Relaxed point defects in BiFeO3 (R3c)

Each is one defect in a periodic cell, named by the atoms that it adds and removes. Nearby atoms may have rearranged, and its site needn't be the most stable one. Unless it was free, the lattice is the bulk crystal's, which may come from another functional.

One Fe vacancy (Bi16Fe15O48, net moment 2 μB), relaxed in r2SCANh:
79
Lattice="5.5682 9.6444 0 5.5682 -9.6444 0 0 6.4296 -9.2507" pbc="T T T"
Bi 5.568 -3.215 -8.843
Fe 5.568 3.215 -8.501
Fe 2.859 8.037 -8.49
Fe 8.315 8.101 -8.49
Fe 5.531 12.794 -8.49
O 6.763 1.906 -7.662
O 3.838 2.835 -7.662
O 6.104 4.903 -7.662
O 3.153 0.161 -7.626
O 9.42 2.65 -7.626
O 4.132 6.833 -7.626
O 6.696 7.548 -7.597
O 3.188 9.716 -7.597
O 6.82 11.67 -7.597
O 9.558 7.04 -7.506
O 1.318 7.492 -7.506
O 5.829 14.401 -7.506
Bi 5.559 -0.197 -6.892
Bi 2.618 4.928 -6.892
Bi 8.528 4.913 -6.892
Bi 5.568 9.644 -6.883
Fe 2.769 1.63 -6.212
Fe 8.341 1.583 -6.212
Fe 5.595 6.432 -6.212
O 4.458 1.202 -5.396
O 7.866 3.259 -5.396
O 4.381 5.183 -5.396
O 7.044 0.364 -5.261
O 2.361 3.362 -5.261
O 7.299 5.919 -5.261
O 5.243 8.1 -5.277
O 7.069 10.135 -5.277
O 4.393 10.698 -5.277
O 5.169 -1.317 -5.02
O 9.693 5.135 -5.02
O 1.843 5.827 -5.02
Bi 5.568 3.215 -4.81
Bi 5.553 -6.377 -4.598
Bi 2.837 -1.621 -4.598
Bi 8.314 -1.647 -4.598
Fe 5.585 0.058 -3.906
Fe 2.826 4.778 -3.906
Fe 8.293 4.808 -3.906
Fe 5.568 9.644 -3.843
O 5.972 1.661 -3.097
O 4.02 3.642 -3.097
O 6.712 4.342 -3.097
O 4.057 -0.322 -2.995
O 0.186 1.734 -2.962
O 9.387 3.674 -2.995
O 3.261 6.292 -2.995
O 6.977 8.616 -2.962
O 3.973 8.939 -2.962
O 6.634 -5.391 -2.948
O 3.151 -3.05 -2.948
O 6.92 -1.204 -2.948
Bi 5.568 -3.215 -2.353
Bi 2.752 1.537 -2.282
Bi 8.429 1.614 -2.282
Bi 5.524 6.493 -2.282
Fe 5.568 3.215 -1.632
Fe 5.599 -6.449 -1.491
Fe 2.752 -1.625 -1.491
Fe 8.353 -1.571 -1.491
O 4.279 2.076 -0.764
O 7.199 2.667 -0.764
O 5.227 4.901 -0.764
O 5.124 -4.714 -0.711
O 7.089 -2.85 -0.711
O 4.492 -2.08 -0.711
O 2.489 0.093 -0.656
O 9.812 2.109 -0.656
O 4.404 7.443 -0.656
O 8.002 0.071 -0.612
O 1.629 2.679 -0.612
O 7.074 6.894 -0.612
Bi 2.797 -4.772 -0.002
Bi 8.302 -4.836 -0.002
Bi 5.605 -0.037 -0.002
